Relaxed structures from a DFT study of an N dangling bond (backed by two Si) near the interface of nitrided SiO2 on Si0.75Ge0.25(110) strained to Si

They can include metastable forms and reference structures, such as a clean host or a free molecule. Learned potentials proposed many of the starting structures, and made any amorphous part.

A reaction's end (Ge24H5N8O68Si131, charge +1), relaxed in r2SCAN:
236
Lattice="10.8886 0 0 0 11.5491 0 -0.7137 -0.4219 31.6983" pbc="T T T"
Si 1.338 7.802 0.519
Si 1.918 1.984 0.668
N 3.593 2.353 0.74
Si 2.495 5.666 0.763
Si 7.957 5.679 0.845
Si 6.561 11.373 0.85
Si 7.774 1.807 0.894
Si 6.597 7.572 0.888
Si 2.819 9.564 0.869
Si 1.17 11.296 0.938
Si 0.854 4.041 1.018
Si 7.935 9.477 0.955
Si 6.656 3.815 1.186
Si 4.066 1.977 2.476
Ge 10.817 7.681 2.608
Si 9.304 1.81 2.725
Si 9.322 5.8 2.75
Si 3.789 5.801 2.772
Si 9.316 9.551 2.839
Si 5.252 11.498 2.779
Si 10.523 3.812 2.94
Ge 5.277 7.644 2.865
Si 3.931 9.606 2.889
Si 10.692 11.447 2.865
Ge 5.247 3.933 3.037
Ge 2.515 1.895 4.49
Si 6.577 -0.023 4.739
Si 7.963 1.852 4.688
Si 1.145 3.831 4.724
Si 2.498 5.746 4.726
Si 8.024 5.774 4.741
Si 1.148 7.647 4.714
Si 1.135 -0.045 4.769
Si 6.606 7.621 4.835
Ge 2.524 9.574 4.799
Ge 7.968 9.571 4.804
Si 6.704 3.832 4.876
Ge 3.909 1.879 6.606
Si 5.28 -0.076 6.706
Si 10.712 -0.072 6.715
Ge 9.303 1.838 6.683
Si 5.299 3.818 6.739
Ge 10.729 3.801 6.719
Si 3.899 5.712 6.654
Si 9.361 5.756 6.672
Si 5.247 7.636 6.743
Si 10.703 7.669 6.677
Si 3.913 9.565 6.75
Si 9.346 9.576 6.756
Si 2.55 1.873 8.634
Ge 2.539 5.709 8.632
Ge 7.98 5.709 8.631
Si 1.16 7.66 8.629
Ge 1.179 -0.071 8.679
Si 6.617 -0.075 8.663
Si 7.961 1.842 8.671
Si 1.178 3.754 8.689
Si 6.61 3.756 8.675
Si 6.6 7.657 8.678
Si 2.563 9.533 8.677
Si 7.987 9.564 8.686
Si -0.194 -0.083 10.646
Ge 5.247 -0.093 10.648
Si 3.855 1.842 10.614
Si 9.327 1.827 10.603
Si -0.163 3.716 10.617
Ge 5.25 3.77 10.629
Si 3.906 5.731 10.589
Ge 9.386 5.695 10.627
Si 5.267 7.63 10.624
Si -0.156 7.668 10.6
Si 3.871 9.507 10.633
Si 9.338 9.553 10.627
Si 7.967 1.816 12.531
Ge 2.511 5.698 12.522
Si 1.193 -0.105 12.558
Si 6.603 -0.072 12.642
Si 2.55 1.805 12.598
Si 1.17 3.713 12.553
Si 6.616 3.713 12.579
Ge 7.961 5.683 12.617
Si 6.577 7.622 12.579
Si 1.139 7.654 12.574
Si 2.552 9.533 12.583
Ge 7.989 9.536 12.621
Ge -0.149 -0.14 14.538
Ge 9.307 1.811 14.501
Si 5.254 3.676 14.48
Si -0.208 3.752 14.454
Ge 3.951 5.666 14.49
Si -0.198 7.605 14.528
Si 5.286 7.653 14.536
Si 3.919 9.563 14.521
Si 5.31 -0.11 14.636
Si 3.884 1.772 14.588
Si 9.361 5.675 14.557
Si 9.335 9.504 14.614
Si 1.135 3.723 16.346
Si 6.556 3.686 16.402
Si 2.524 5.597 16.376
Ge 1.292 7.616 16.408
Si 6.685 7.658 16.44
Si 2.455 1.81 16.508
Ge 7.952 1.781 16.531
Ge 7.934 5.636 16.498
Si 2.598 9.594 16.458
Si 1.123 -0.13 16.559
Si 8.095 9.515 16.631
Si 6.601 -0.202 16.676
Si 3.946 5.625 18.195
Si 5.234 7.558 18.241
Si 5.236 3.7 18.313
Si -0.133 3.755 18.294
Si 9.462 5.684 18.314
Si 9.366 1.857 18.448
Si 0.011 7.494 18.38
Si -0.229 -0.089 18.547
Si 3.766 1.768 18.468
Si 3.81 9.369 18.464
Si 5.092 -0.125 18.58
Si 9.495 9.368 18.609
O 0.98 3.933 19.516
O 6.362 3.984 19.523
H 8.502 1.934 19.66
O 3.208 5.811 19.656
O 5.914 7.484 19.738
O 2.768 8.876 19.663
O 0.749 0.181 19.844
O 9.078 5.912 19.927
N 0.672 7.069 19.986
O 8.633 9.015 19.979
O 5.637 0.357 20.118
N 3.177 1.392 20.134
Si 1.884 8.033 20.759
Si 1.684 1.001 20.871
Si 10.302 6.316 20.958
Si 4.633 1.257 21.079
Si 1.068 3.869 21.142
Si 6.032 4.01 21.121
O 4.995 2.809 21.34
Si 3.464 5.636 21.25
Si 5.922 7.105 21.307
O 0.907 2.296 21.504
N 5.208 5.507 21.544
Si 8.549 8.432 21.5
O 1.147 9.194 21.626
O 2.534 4.371 21.663
O 7.444 7.277 21.741
N -0.204 4.85 21.807
O 7.369 3.545 21.93
N 2.844 7.114 21.921
O 9.851 7.551 21.924
O 2.046 0.059 22.127
O 5.171 8.224 22.217
O 8.267 9.731 22.4
O 4.671 0.652 22.576
O 8.243 0.879 22.558
Si 1.749 10.166 22.759
Si 7.829 2.405 23.018
Si 3.806 8.031 23.065
O 3.09 9.457 23.344
Si 10.038 4.474 23.374
Si 8.033 10.997 23.353
O 9.212 3.067 23.585
O 9.012 5.622 23.88
O 0.684 10.374 23.925
Si 5.525 0.762 23.951
O 6.504 2.104 23.973
O 6.536 11.038 23.988
O 0.525 4.448 24.259
O 4.188 7.38 24.52
O 9.058 10.809 24.582
O 6.721 6.705 24.801
Si -0.337 10.579 25.122
O 4.452 0.71 25.188
Si 8.176 6.088 25.192
Si 0.945 5.166 25.633
O 0.786 6.797 25.602
Si 5.309 6.849 25.579
O 0.039 0.381 25.949
O 9.034 7.268 25.897
O 2.391 4.636 26.131
H 7.959 4.953 26.098
O 4.861 5.396 26.126
O -0.212 9.278 26.095
Si -0.375 7.688 26.362
O 4.937 10.082 26.493
Si 4.118 -0.097 26.555
O -0.215 4.698 26.66
O 2.579 11.021 26.928
Si 3.776 4.603 26.991
O 5.519 7.702 26.961
O 4.39 3.142 27.333
Si -0.477 0.759 27.425
O 8.921 0.128 27.558
Si 5.572 9.16 27.645
O -0.494 2.332 27.739
O 4.645 0.694 27.867
O 7.079 9.69 27.907
Si -0.246 3.897 28.034
O -0.257 7.379 27.954
Si 1.857 10.672 28.352
O 0.547 0.064 28.492
O 3.514 5.223 28.471
Si 4.666 2.135 28.575
O 1.504 9.111 28.614
Si 8.183 10.652 28.562
O 1.164 4.072 28.809
O 9.48 4.588 28.924
O 4.738 9.244 29.064
Si 0.695 7.81 29.177
O 9.33 9.688 29.178
O 6.094 2.216 29.333
Si 2.239 5.104 29.458
O 1.704 6.615 29.565
O 2.845 11.047 29.591
O 7.537 0.019 29.733
O 3.518 2.363 29.726
O 8.531 2.516 30.035
Si 7.265 1.535 30.243
Si 3.965 10.065 30.245
H 0.979 1.257 30.265
Si 8.95 4.046 30.34
H 0.825 1.988 30.465
N -0.12 8.007 30.7
Si 9.63 9.291 30.707
N 2.567 4.522 31.047
O 7.865 5.035 31.009
O 4.973 10.971 31.132
Si 3.48 3.055 31.204
O 3.163 9.098 31.286
O 10.175 3.962 31.373
H 4.992 7.155 31.393
O 8.239 8.861 31.377
O -0.654 10.621 31.437
O 4.973 3.48 31.559

A reaction's end (Ge24H5N8O68Si131, charge +1), relaxed in r2SCAN:
236
Lattice="10.8886 0 0 0 11.5491 0 -0.7137 -0.4219 31.6983" pbc="T T T"
Si 1.316 7.786 0.516
Si 2.446 5.639 0.695
Si 7.785 1.78 0.85
Si 7.993 5.536 0.917
Si 6.691 7.496 0.891
Si 2.817 9.529 0.869
Si 6.543 11.356 0.91
Si 7.953 9.466 1.011
Si 1.242 11.335 1.001
Si 2.349 1.861 1.141
Si 6.545 3.714 1.116
Si 1.042 3.801 1.132
Ge 10.782 7.608 2.62
Si 9.318 1.776 2.726
Si 3.755 5.711 2.734
Si 9.311 5.694 2.844
Ge 5.299 7.521 2.846
Si 3.96 9.491 2.882
Si 9.331 9.513 2.893
Si 5.239 11.417 2.873
Si 10.715 11.407 2.895
Si 3.813 1.735 2.961
Ge 5.112 3.746 2.967
Si 10.587 3.754 2.988
Si 7.943 1.799 4.683
Si 2.493 5.668 4.73
Si 1.135 7.567 4.724
Si 6.622 3.749 4.824
Si 1.145 3.75 4.827
Si 7.98 5.678 4.796
Si 6.591 7.543 4.849
Ge 2.524 9.491 4.798
Ge 7.964 9.489 4.846
Si 6.589 11.446 4.793
Ge 2.474 1.781 4.901
Si 1.099 11.404 4.856
Ge 9.282 1.781 6.691
Si 3.885 5.652 6.667
Si 9.324 5.689 6.724
Si 10.685 7.592 6.695
Ge 3.914 1.806 6.847
Si 5.283 3.757 6.754
Ge 10.697 3.752 6.785
Si 5.232 7.575 6.76
Si 3.898 9.501 6.767
Si 9.315 9.486 6.809
Si 5.28 11.402 6.765
Si 10.659 11.389 6.768
Ge 2.524 5.656 8.648
Si 1.143 7.602 8.646
Si 7.944 1.791 8.686
Si 1.159 3.706 8.742
Si 6.601 3.712 8.685
Ge 7.958 5.667 8.681
Si 6.57 7.603 8.708
Si 2.54 9.482 8.691
Si 7.965 9.495 8.736
Ge 1.15 11.422 8.718
Si 6.614 11.412 8.707
Si 2.521 1.817 8.781
Si 9.308 1.789 10.62
Ge 5.234 3.731 10.641
Si 3.886 5.687 10.605
Si -0.167 7.626 10.622
Si 5.237 7.59 10.644
Si 3.848 9.468 10.648
Si -0.22 -0.125 10.677
Ge 5.229 -0.136 10.679
Si 3.841 1.801 10.71
Si -0.187 3.681 10.657
Ge 9.37 5.662 10.665
Si 9.324 9.505 10.662
Si 7.947 1.789 12.545
Ge 2.492 5.668 12.537
Si 1.173 -0.131 12.582
Si 1.151 3.687 12.585
Si 6.601 3.689 12.589
Ge 7.939 5.661 12.643
Si 1.127 7.627 12.591
Si 6.554 7.596 12.591
Si 2.532 9.509 12.597
Ge 7.969 9.505 12.646
Si 6.589 -0.102 12.661
Si 2.528 1.779 12.661
Ge 9.29 1.798 14.511
Si -0.234 3.743 14.472
Si 5.237 3.664 14.487
Ge 3.934 5.651 14.5
Si -0.214 7.592 14.539
Si 5.263 7.639 14.54
Si 3.902 9.551 14.527
Ge -0.172 -0.155 14.552
Si 5.294 -0.124 14.647
Si 3.87 1.76 14.622
Si 9.342 5.666 14.575
Si 9.32 9.487 14.629
Si 1.11 3.725 16.357
Si 6.544 3.69 16.402
Si 2.503 5.594 16.381
Ge 1.275 7.614 16.413
Si 6.67 7.659 16.431
Si 2.426 1.813 16.511
Ge 7.936 1.784 16.539
Ge 7.916 5.639 16.512
Si 2.583 9.59 16.462
Si 1.109 -0.135 16.563
Si 8.081 9.512 16.64
Si 6.594 -0.203 16.671
Si 3.928 5.644 18.191
Si 5.225 7.569 18.227
Si 5.221 3.722 18.305
Si -0.152 3.771 18.305
Si 9.438 5.694 18.329
Si 3.753 1.79 18.439
Si -0.01 7.503 18.379
Si -0.242 -0.074 18.54
Si 5.082 -0.103 18.548
Si 9.348 1.868 18.455
Si 3.805 9.386 18.461
Si 9.485 9.383 18.609
O 0.967 3.974 19.522
O 6.343 4.013 19.52
H 8.489 1.933 19.671
O 3.2 5.843 19.658
O 5.953 7.474 19.701
O 2.753 8.905 19.658
O 0.738 0.216 19.834
O 9.066 5.92 19.949
N 0.657 7.088 19.988
O 8.631 9.041 19.988
O 5.643 0.412 20.07
N 3.17 1.43 20.105
Si 1.86 8.068 20.747
Si 1.678 1.046 20.843
Si 4.631 1.297 21.031
Si 10.296 6.336 20.967
Si 1.067 3.906 21.144
Si 6.013 4.049 21.114
O 4.979 2.845 21.342
Si 3.455 5.681 21.251
Si 5.925 7.143 21.278
O 0.906 2.333 21.499
N 5.199 5.552 21.545
Si 8.559 8.462 21.506
O 1.119 9.239 21.603
O 2.528 4.416 21.674
N -0.199 4.878 21.829
O 7.434 7.328 21.753
O 7.351 3.588 21.926
N 2.826 7.161 21.916
O 9.85 7.57 21.934
O 2.041 0.114 22.103
O 5.152 8.294 22.132
O 8.324 9.764 22.417
O 4.68 0.647 22.506
O 8.236 0.92 22.526
Si 1.728 10.225 22.719
Si 7.812 2.439 22.999
Si 3.802 8.119 23.004
O 3.082 9.538 23.291
Si 8.051 11.043 23.335
Si 10.015 4.505 23.379
O 9.186 3.101 23.59
O 8.984 5.664 23.84
Si 5.521 0.759 23.878
O 6.481 2.112 23.944
O 0.669 10.439 23.89
O 6.543 11.048 23.946
O 0.454 4.495 24.333
O 4.206 7.541 24.479
O 9.061 10.921 24.585
O 6.75 6.874 24.682
O 4.411 0.667 25.078
Si 8.168 6.215 25.121
Si -0.327 10.674 25.099
Si 5.354 6.993 25.481
O 0.773 6.889 25.608
Si 0.933 5.264 25.655
O 9.038 7.396 25.797
O 0.083 0.461 25.934
O 4.915 5.513 25.942
O 2.427 4.764 26.055
H 7.917 5.127 26.077
O -0.198 9.384 26.082
Si -0.395 7.799 26.334
Si 4.121 -0.12 26.454
O 4.988 10.096 26.483
O -0.134 4.824 26.797
Si 3.852 4.751 26.833
O 5.582 7.734 26.921
O 2.606 11.007 26.888
O 4.542 3.284 27.058
Si -0.411 0.805 27.427
O 8.988 0.178 27.57
Si 5.645 9.18 27.63
O 4.678 0.786 27.682
O -0.411 2.386 27.715
O 7.161 9.697 27.848
O -0.363 7.515 27.93
Si -0.071 3.902 28.093
Si 4.839 2.251 28.246
O 3.639 5.333 28.349
Si 1.899 10.696 28.333
O 0.639 0.142 28.48
Si 8.219 10.69 28.544
O 1.496 9.155 28.605
O 1.475 3.977 28.657
H 2.645 2.856 28.842
Si 0.629 7.878 29.143
O 4.824 9.229 29.058
O 6.068 2.275 29.247
O 9.88 4.563 29.223
O 9.36 9.779 29.228
O 3.528 2.639 29.278
Si 2.354 5.226 29.339
O 1.637 6.634 29.359
O 2.964 11.045 29.523
O 7.438 0.048 29.633
O 8.485 2.531 29.826
Si 7.25 1.561 30.176
Si 4.007 10.007 30.245
Si 9.18 3.829 30.485
N -0.12 8.039 30.691
H 2.775 0.952 30.812
Si 9.672 9.371 30.757
N 2.63 4.654 30.93
Si 3.405 3.122 30.955
O 8.191 4.858 31.237
O 3.13 9.056 31.232
O 4.965 10.913 31.178
N 2.6 1.739 31.431
O 4.902 3.342 31.432
H 5.093 7.099 31.388
O 8.273 8.969 31.428
O -0.587 3.24 31.467
O -0.558 10.681 31.462

A reaction's end (Ge24H5N8O68Si131, charge +1), relaxed in r2SCAN:
236
Lattice="10.8886 0 0 0 11.5491 0 -0.7137 -0.4219 31.6983" pbc="T T T"
O 5.34 3.279 0.018
Si 1.346 7.771 0.511
Si 2.55 5.651 0.694
Si 7.814 1.735 0.881
Si 7.885 5.456 0.861
Si 6.663 7.47 0.863
Si 2.827 9.529 0.882
Si 6.57 11.321 0.922
Si 7.96 9.417 0.989
Si 1.213 11.299 1.018
Si 2.249 1.87 1.139
Si 1.049 3.896 1.114
Si 6.485 3.593 1.179
Ge 10.764 7.567 2.594
Si 9.334 1.758 2.736
Si 3.796 5.721 2.755
Si 9.241 5.666 2.794
Si 3.852 1.756 2.867
Ge 5.321 7.533 2.853
Si 3.964 9.493 2.893
Si 9.319 9.476 2.885
Si 5.254 11.408 2.868
Si 10.697 11.372 2.91
Si 10.566 3.761 2.952
Ge 5.135 3.764 3.056
Si 7.96 1.794 4.697
Si 2.499 5.666 4.726
Si 1.119 7.547 4.71
Ge 2.471 1.773 4.814
Si 1.145 3.752 4.787
Si 7.983 5.676 4.796
Ge 2.517 9.471 4.796
Ge 7.968 9.486 4.847
Si 6.595 11.448 4.795
Si 6.643 3.741 4.884
Si 6.599 7.542 4.859
Si 1.102 11.388 4.851
Ge 9.294 1.775 6.701
Si 3.887 5.647 6.669
Si 9.335 5.684 6.716
Si 10.69 7.589 6.693
Ge 3.905 1.802 6.794
Ge 10.711 3.746 6.764
Si 5.281 3.751 6.782
Si 5.234 7.57 6.763
Si 3.897 9.493 6.764
Si 9.324 9.486 6.806
Si 5.277 11.398 6.757
Si 10.673 11.387 6.772
Ge 2.529 5.655 8.65
Si 1.148 7.601 8.645
Si 7.949 1.787 8.69
Si 1.166 3.703 8.729
Si 6.604 3.706 8.704
Ge 7.965 5.66 8.675
Si 6.579 7.599 8.705
Si 2.547 9.478 8.693
Si 7.969 9.495 8.731
Ge 1.159 11.418 8.722
Si 6.614 11.411 8.703
Si 2.528 1.814 8.752
Si 9.314 1.786 10.623
Si -0.179 3.679 10.647
Si 3.893 5.687 10.607
Si -0.163 7.626 10.621
Si 5.247 7.588 10.643
Si 3.857 9.466 10.649
Si -0.213 -0.127 10.679
Ge 5.235 -0.137 10.678
Si 3.847 1.799 10.692
Ge 5.239 3.729 10.655
Ge 9.376 5.659 10.661
Si 9.328 9.505 10.661
Si 7.955 1.788 12.549
Ge 2.498 5.668 12.538
Si 1.18 -0.133 12.582
Si 1.157 3.686 12.577
Si 6.608 3.688 12.599
Ge 7.948 5.66 12.642
Si 1.133 7.627 12.591
Si 6.564 7.595 12.589
Si 2.54 9.508 12.598
Ge 7.976 9.505 12.647
Si 6.595 -0.101 12.663
Si 2.536 1.778 12.65
Ge 9.298 1.796 14.515
Si -0.224 3.741 14.468
Si 5.244 3.664 14.494
Ge 3.941 5.651 14.501
Si -0.206 7.593 14.541
Si 5.271 7.639 14.536
Si 3.911 9.551 14.528
Ge -0.161 -0.156 14.555
Si 3.876 1.759 14.619
Si 9.352 5.665 14.575
Si 9.328 9.488 14.632
Si 5.301 -0.122 14.65
Si 1.119 3.723 16.355
Si 6.551 3.69 16.408
Si 2.51 5.594 16.384
Ge 1.285 7.617 16.415
Si 6.679 7.661 16.425
Si 2.438 1.812 16.517
Ge 7.944 1.784 16.544
Ge 7.924 5.64 16.511
Si 2.598 9.59 16.467
Si 1.121 -0.136 16.567
Si 8.088 9.514 16.643
Si 6.6 -0.201 16.678
Si 3.937 5.644 18.192
Si 5.239 7.566 18.224
Si 5.229 3.721 18.311
Si -0.143 3.777 18.303
Si 9.448 5.703 18.328
Si 0 7.511 18.381
Si -0.231 -0.07 18.544
Si 3.764 1.789 18.452
Si 9.36 1.872 18.458
Si 3.819 9.384 18.47
Si 5.092 -0.104 18.565
Si 9.492 9.388 18.617
O 0.983 3.981 19.512
O 6.354 4.012 19.521
H 8.499 1.935 19.673
O 3.213 5.856 19.658
O 5.993 7.454 19.683
O 2.759 8.912 19.661
O 0.752 0.219 19.833
O 9.071 5.937 19.944
N 0.666 7.099 19.989
O 8.642 9.051 19.998
O 5.65 0.408 20.088
N 3.182 1.429 20.119
Si 1.685 1.052 20.85
Si 1.869 8.076 20.755
Si 10.302 6.346 20.964
Si 4.641 1.297 21.053
Si 1.077 3.916 21.136
Si 6.029 4.049 21.118
O 4.992 2.848 21.346
Si 3.467 5.689 21.252
Si 5.943 7.142 21.264
O 0.909 2.343 21.488
N 5.213 5.555 21.541
Si 8.567 8.469 21.517
O 1.129 9.246 21.613
O 2.539 4.421 21.665
N -0.194 4.885 21.813
O 7.445 7.331 21.759
O 7.372 3.584 21.919
N 2.84 7.168 21.918
O 9.86 7.576 21.937
O 2.037 0.125 22.116
O 5.16 8.309 22.085
O 8.328 9.766 22.43
O 4.696 0.659 22.534
O 8.267 0.917 22.548
Si 1.741 10.231 22.731
Si 7.837 2.442 23.001
Si 3.829 8.135 22.99
O 3.108 9.552 23.276
Si 10.043 4.507 23.373
Si 8.072 11.043 23.36
O 9.211 3.106 23.583
Si 5.545 0.781 23.904
O 6.508 2.13 23.946
O 9.026 5.665 23.868
O 0.698 10.435 23.917
O 6.565 11.066 23.973
O 0.515 4.471 24.277
O 4.261 7.57 24.456
O 9.085 10.892 24.607
O 6.791 6.868 24.738
O 4.454 0.714 25.118
Si -0.305 10.637 25.13
Si 8.2 6.176 25.164
Si 5.366 6.992 25.49
Si 0.971 5.203 25.63
O 0.841 6.838 25.594
O 4.869 5.526 25.915
O 9.092 7.317 25.885
O 0.095 0.411 25.988
O 2.43 4.645 26.071
H 7.917 5.059 26.075
O -0.165 9.325 26.083
Si -0.32 7.736 26.349
Si 4.182 -0.046 26.515
O 4.972 10.117 26.505
O -0.187 4.792 26.696
Si 3.875 4.694 26.833
O 5.564 7.742 26.932
O 2.649 11.125 26.946
O 4.689 3.302 27.072
Si -0.405 0.821 27.462
O 8.994 0.19 27.621
Si 5.639 9.19 27.634
O 4.81 0.813 27.735
O -0.395 2.403 27.715
O 7.164 9.692 27.843
O -0.205 7.454 27.945
Si -0.154 3.957 28.052
Si 4.896 2.298 28.321
O 3.62 5.322 28.317
Si 1.925 10.768 28.36
O 0.646 0.188 28.545
O 1.53 9.223 28.617
Si 8.221 10.672 28.557
O 1.291 4.178 28.743
O 9.629 4.542 29.077
O 4.831 9.254 29.077
Si 0.742 7.901 29.164
O 9.367 9.742 29.218
O 6.206 2.328 29.275
O 3.647 2.672 29.282
Si 2.36 5.25 29.331
O 1.826 6.749 29.474
O 2.978 11.092 29.576
O 7.434 -0.013 29.679
O 8.647 2.353 29.971
Si 7.292 1.513 30.206
Si 4.021 10.027 30.263
Si 9.162 3.81 30.436
H 1.385 1.921 30.538
H 2.626 0.908 30.693
N -0.075 8.035 30.69
Si 9.687 9.337 30.744
Si 3.365 3.091 30.8
N 2.707 4.656 30.924
N 2.205 1.747 31.131
O 8.1 4.745 31.209
O 3.136 9.079 31.249
O 4.96 10.938 31.214
O -0.447 3.468 31.358
H 5.029 7.116 31.389
O 8.3 8.91 31.426
O -0.568 10.659 31.463

A reaction's end (Ge24H5N8O68Si131, charge +1), relaxed in r2SCAN:
236
Lattice="10.8886 0 0 0 11.5491 0 -0.7137 -0.4219 31.6983" pbc="T T T"
O 5.153 3.338 0.094
N 2.415 2.974 0.158
H 4.062 1.015 0.263
Si 1.289 7.896 0.495
Si 2.532 5.891 0.653
Si 1.143 4.055 0.752
Si 7.814 5.469 0.81
Si 7.768 1.761 0.865
Si 6.631 7.494 0.9
Si 2.825 9.564 0.893
Si 6.586 11.306 0.922
Si 7.955 9.415 1.026
Si 1.163 11.273 1.024
Si 2.528 1.591 1.131
Si 6.394 3.607 1.148
Ge 10.768 7.548 2.576
Si 9.346 1.764 2.685
Si 9.35 5.55 2.659
Si 10.788 3.64 2.751
Si 3.756 5.735 2.752
Ge 5.3 7.529 2.876
Si 9.335 9.447 2.897
Si 3.951 9.49 2.913
Si 5.302 11.36 2.898
Si 10.681 11.366 2.921
Si 3.926 1.704 3.001
Ge 5.123 3.78 3.073
Si 7.994 1.797 4.673
Si 1.171 3.727 4.737
Si 8.071 5.62 4.705
Si 2.503 5.657 4.734
Si 1.12 7.532 4.706
Si 6.653 7.493 4.829
Ge 2.511 9.46 4.808
Si 6.655 11.424 4.804
Ge 2.482 1.749 4.876
Si 6.663 3.736 4.877
Ge 7.999 9.451 4.862
Si 1.099 11.378 4.861
Ge 9.304 1.767 6.694
Ge 10.732 3.728 6.723
Si 3.906 5.631 6.667
Si 9.353 5.663 6.684
Si 5.279 7.536 6.742
Si 10.705 7.569 6.695
Ge 3.942 1.783 6.825
Si 5.308 3.741 6.783
Si 3.935 9.468 6.75
Si 9.343 9.463 6.824
Si 5.312 11.38 6.755
Si 10.676 11.373 6.781
Ge 2.55 5.64 8.649
Si 1.171 7.585 8.643
Si 7.964 1.776 8.689
Si 1.184 3.689 8.704
Si 6.62 3.695 8.71
Ge 7.987 5.644 8.655
Si 6.596 7.58 8.704
Si 2.578 9.459 8.684
Si 7.984 9.477 8.742
Ge 1.183 11.401 8.718
Si 6.634 11.395 8.709
Si 2.548 1.8 8.765
Si 9.333 1.774 10.619
Si -0.16 3.667 10.631
Ge 9.395 5.648 10.648
Si 3.906 5.675 10.612
Si -0.143 7.615 10.62
Si 5.262 7.574 10.644
Si -0.193 -0.141 10.678
Si 3.861 1.79 10.707
Ge 5.255 3.72 10.661
Si 3.873 9.454 10.651
Si 9.346 9.493 10.668
Ge 5.25 11.402 10.684
Si 7.971 1.78 12.548
Ge 2.51 5.659 12.543
Si 1.194 -0.141 12.587
Si 1.168 3.678 12.573
Si 6.624 3.68 12.604
Ge 7.965 5.652 12.635
Si 1.146 7.619 12.595
Si 6.577 7.586 12.594
Si 2.554 9.499 12.601
Si 6.609 -0.109 12.67
Si 2.547 1.77 12.662
Ge 7.99 9.497 12.653
Ge 9.307 1.792 14.519
Si -0.214 3.736 14.468
Si 5.257 3.659 14.5
Ge 3.952 5.646 14.507
Si -0.196 7.589 14.546
Si 5.284 7.634 14.545
Si 3.922 9.546 14.535
Ge -0.151 -0.159 14.56
Si 3.887 1.756 14.63
Si 9.362 5.661 14.575
Si 9.336 9.484 14.642
Si 5.312 -0.126 14.66
Si 1.128 3.722 16.359
Si 6.56 3.688 16.417
Si 2.518 5.594 16.388
Ge 1.292 7.616 16.423
Si 6.682 7.659 16.443
Si 2.451 1.813 16.532
Ge 7.951 1.78 16.549
Ge 7.932 5.639 16.512
Si 2.602 9.591 16.472
Si 1.129 -0.133 16.573
Si 6.602 -0.203 16.696
Si 8.092 9.514 16.653
Si 3.941 5.646 18.201
Si 5.233 7.575 18.243
Si 5.238 3.727 18.322
Si -0.139 3.778 18.308
Si 9.453 5.706 18.331
Si 0.001 7.517 18.388
Si 3.773 1.795 18.475
Si 9.366 1.873 18.462
Si 3.81 9.39 18.484
Si -0.223 -0.068 18.553
Si 5.093 -0.104 18.594
Si 9.494 9.394 18.628
O 0.987 3.971 19.516
O 6.363 4.029 19.529
H 8.502 1.938 19.674
O 3.205 5.85 19.661
O 5.962 7.487 19.715
O 2.749 8.922 19.676
O 0.761 0.218 19.842
O 9.065 5.948 19.942
N 0.66 7.109 19.997
O 8.642 9.068 20.011
O 5.639 0.393 20.127
N 3.186 1.44 20.139
Si 1.86 8.084 20.772
Si 1.691 1.049 20.865
Si 10.294 6.353 20.968
Si 4.64 1.302 21.084
Si 1.073 3.912 21.142
Si 6.032 4.064 21.126
O 5.005 2.854 21.347
Si 3.459 5.687 21.256
Si 5.928 7.156 21.294
O 0.909 2.339 21.502
N 5.205 5.562 21.548
Si 8.56 8.485 21.531
O 1.124 9.246 21.645
O 2.535 4.418 21.671
N -0.202 4.887 21.806
O 7.436 7.348 21.768
O 7.374 3.614 21.934
N 2.828 7.163 21.922
O 9.85 7.583 21.942
O 2.058 0.11 22.118
O 5.147 8.301 22.146
O 8.314 9.782 22.447
O 8.235 0.94 22.53
O 4.681 0.698 22.58
Si 1.738 10.232 22.764
Si 7.835 2.465 23.01
Si 3.802 8.106 23.027
O 3.084 9.523 23.329
Si 10.04 4.521 23.373
Si 8.053 11.073 23.36
O 9.221 3.112 23.584
Si 5.54 0.821 23.949
O 9.012 5.67 23.86
O 0.697 10.49 23.941
O 6.516 2.163 23.97
O 6.553 11.097 23.991
O 0.516 4.524 24.269
O 4.208 7.476 24.476
O 9.079 10.967 24.596
O 6.75 6.812 24.721
Si -0.321 10.711 25.143
O 4.47 0.784 25.183
Si 8.185 6.182 25.157
Si 5.343 6.936 25.504
Si 0.941 5.283 25.619
O 0.792 6.915 25.575
O 9.043 7.37 25.844
O 0.07 0.485 26.003
O 4.9 5.467 26.002
O 2.398 4.752 26.082
H 7.942 5.077 26.092
O -0.223 9.39 26.086
Si -0.378 7.8 26.332
O 4.912 10.168 26.527
Si 4.13 0.012 26.566
O -0.214 4.857 26.672
Si 3.805 4.735 26.903
O 5.557 7.772 26.892
O 2.586 11.184 26.952
O 4.412 3.284 27.29
Si -0.425 0.909 27.48
O 8.967 0.278 27.616
Si 5.613 9.214 27.607
O -0.401 2.493 27.733
O 4.674 0.836 27.849
O 7.129 9.755 27.807
O -0.28 7.513 27.931
Si -0.195 4.058 28.05
O 3.578 5.453 28.341
Si 1.881 10.852 28.385
Si 4.59 2.28 28.547
Si 8.163 10.761 28.525
O 0.61 0.274 28.569
O 1.424 9.321 28.596
O 1.209 4.361 28.799
O 9.504 4.651 28.974
Si 0.665 7.997 29.139
O 4.808 9.221 29.053
O 9.292 9.834 29.222
Si 2.324 5.41 29.351
O 5.926 2.359 29.466
O 3.312 2.539 29.542
O 1.801 6.911 29.455
O 7.338 0.079 29.614
O 2.965 11.081 29.595
O 8.444 2.491 29.864
Si 7.161 1.576 30.202
Si 4.016 10.004 30.237
Si 8.946 3.956 30.31
N -0.143 8.111 30.674
Si 9.615 9.4 30.732
N 2.735 4.9 30.934
Si 3.074 3.219 31.003
O 7.835 4.88 31.027
O 5.027 10.844 31.186
O 10.148 3.705 31.343
O 3.123 9.098 31.262
H 2.874 0.472 31.355
H 5.019 7.154 31.412
O 8.243 8.945 31.422
O -0.625 10.7 31.483
